Relaxed structures: Pnma Ca2Sn(001) on Pnma Sr2Si(001)

1 cell of Ca2Sn(001) on 1 of Sr2Si(001), with [010] along [010]; the film is strained by +2.3% and +1.6% in the plane and −1.3% along its normal. The learned potential PET-MAD placed the film on the substrate, for up to three pairs of terminations. DFT then relaxed up to 6 Å on each side of the interface, with the rest of the substrate held and the rest of the film rigid, and the same atoms of each slab alone.

The interface (20 Ca, 10 Si, 10 Sn and 20 Sr atoms), relaxed in r2SCAN+rVV10:
60
Lattice="5.1204 0 0 0 8.0908 0 0 0 60.48" pbc="T T F"
Sr 3.841 3.73 7.453
Sr 1.273 7.057 8.085
Si 1.279 2.076 8.233
Sr 3.838 1.156 9.82
Si 3.834 6.065 9.874
Sr 1.278 4.011 10.665
Sr 1.283 8.001 12.117
Si 3.84 2.051 12.825
Sr 3.84 5.275 13.062
Sr 1.28 2.816 14.551
Si 1.28 6.04 14.788
Sr 3.84 0.155 15.483
Sr 3.84 4.2 16.91
Si 1.28 1.994 17.605
Sr 1.28 6.861 17.842
Sr 3.84 1.23 19.331
Si 3.84 6.096 19.568
Sr 1.28 3.891 20.263
Sr 1.28 7.936 21.69
Si 3.84 2.051 22.385
Sr 3.84 5.275 22.622
Sr 1.28 2.816 24.111
Si 1.28 6.04 24.348
Sr 3.842 0.15 25.019
Sr 3.838 4.197 26.475
Si 1.278 1.999 27.142
Sr 1.279 6.85 27.415
Sr 3.839 1.199 28.807
Si 3.838 6.103 29.165
Sr 1.28 3.913 29.872
Ca 1.282 7.928 31.221
Sn 3.841 2.055 31.939
Ca 3.841 5.359 32.098
Ca 1.281 2.799 33.564
Sn 1.281 6.022 33.833
Ca 3.842 0.161 34.594
Ca 3.841 4.197 35.808
Sn 1.28 1.961 36.55
Ca 1.282 6.81 36.879
Ca 3.84 1.228 38.227
Sn 3.841 6.072 38.558
Ca 1.28 3.844 39.263
Ca 1.284 7.892 40.545
Sn 3.844 2.028 41.253
Ca 3.842 5.269 41.583
Ca 1.283 2.761 42.934
Sn 1.282 6.009 43.261
Ca 3.843 0.145 43.97
Ca 3.839 4.188 45.251
Sn 1.28 1.961 45.959
Ca 1.282 6.81 46.287
Ca 3.84 1.228 47.635
Sn 3.841 6.072 47.967
Ca 1.285 3.879 48.693
Ca 1.284 7.891 49.922
Sn 3.838 1.999 50.722
Ca 3.842 5.144 50.971
Ca 1.278 2.921 52.444
Sn 1.279 6.074 52.527
Ca 3.841 7.83 53.047

The strained slab of Pnma Ca2Sn(001) alone (20 Ca and 10 Sn atoms), relaxed in r2SCAN+rVV10:
30
Lattice="5.1204 0 0 0 8.0908 0 0 0 35.84" pbc="T T F"
Ca 1.274 0.221 7.134
Sn 3.837 1.971 7.656
Ca 3.832 5.128 7.728
Ca 1.279 2.907 9.207
Sn 1.272 6.052 9.451
Ca 3.842 0.156 10.256
Ca 3.848 4.165 11.481
Sn 1.28 1.969 12.209
Ca 1.282 6.818 12.538
Ca 3.841 1.236 13.886
Sn 3.842 6.081 14.217
Ca 1.281 3.852 14.922
Ca 1.284 7.9 16.204
Sn 3.844 2.036 16.911
Ca 3.842 5.278 17.242
Ca 1.284 2.769 18.593
Sn 1.282 6.017 18.92
Ca 3.843 0.153 19.629
Ca 3.839 4.196 20.91
Sn 1.28 1.969 21.618
Ca 1.282 6.818 21.946
Ca 3.841 1.236 23.294
Sn 3.842 6.081 23.626
Ca 1.285 3.887 24.352
Ca 1.285 7.899 25.581
Sn 3.839 2.007 26.381
Ca 3.842 5.152 26.63
Ca 1.279 2.929 28.102
Sn 1.279 6.082 28.186
Ca 3.842 7.838 28.706
